Relaxed point defects in HfZr5N5 (C2/m)

Each is one defect in a periodic cell, named by the atoms that it adds and removes. Nearby atoms may have rearranged, and its site needn't be the most stable one. Unless it was free, the lattice is the bulk crystal's, which may come from another functional.

One interstitial Ni atom (Hf6N30NiZr30), relaxed in r2SCAN with the lattice free:
67
Lattice="-3.0718 -6.9195 -6.1392 6.1436 0 12.2783 -10.2812 0 0.0031" pbc="T T T"
Zr -12.218 -4.647 -4.098
Zr -9.224 -4.629 -3.066
N -11.25 -4.628 -2
Zr -6.23 -4.647 -2.033
N -6.13 -2.345 -1.998
Zr -1.077 -2.329 -2.036
N -8.239 -4.629 -0.99
Zr -3.025 -4.634 -0.997
Zr -8.181 -2.328 -0.983
N -3.089 -2.34 -0.982
Hf -10.259 -4.632 0.004
N -5.112 -4.629 -0.001
N -10.263 -2.324 0.009
Hf -5.117 -2.321 0.004
Hf -10.257 -0.017 0.021
N -5.134 -0.017 0.03
Zr -7.195 -4.625 0.991
N -2.006 -4.613 0.987
N -7.137 -2.324 0.997
Zr -2.07 -2.319 1.002
Zr -7.212 -0.017 1.009
N -1.993 -0.017 1.027
N -9.246 -4.608 2.006
Zr -4.018 -4.624 2.04
Zr -9.146 -2.306 2.041
N -4.126 -2.325 2.008
N -9.264 -0.017 2.007
Zr -4.014 -0.017 2.062
Zr -1.011 -4.549 3.072
Zr -6.152 -2.324 3.073
Zr -1.011 -0.017 3.072
N -3.059 -4.608 4.141
Zr 1.995 -4.624 4.104
N -8.178 -2.325 4.139
Zr -3.158 -2.306 4.106
N -3.04 -0.017 4.14
Zr 1.991 -0.017 4.081
N -5.167 -2.324 5.15
Zr 0.047 -2.319 5.142
Zr -5.092 -0.017 5.138
N -0.03 -0.017 5.117
Zr -5.109 -4.625 5.156
N -0.017 -4.613 5.157
N -7.192 -4.629 6.148
Hf -2.045 -4.632 6.143
Hf -7.187 -2.321 6.143
N -2.041 -2.324 6.138
N -7.171 -0.017 6.117
Hf -2.047 -0.017 6.126
N -4.065 -4.629 7.137
Zr 1.002 -4.634 7.141
Zr -4.123 -2.328 7.13
N 1.066 -2.34 7.126
N -4.039 -0.017 7.13
Zr 0.982 -0.017 7.082
N -1.054 -4.628 8.147
N -6.174 -2.345 8.145
N -1.063 -0.017 8.134
Zr -0.946 -2.329 8.179
Zr -6.043 -0.017 8.158
Zr 2.06 -2.404 9.211
Zr -3.08 -0.017 9.213
Ni 2.06 -0.017 9.211
N -5.098 -0.017 10.291
Zr -0.117 -0.017 10.268
N -2.121 -0.017 11.295
Zr 3.139 -0.017 11.34
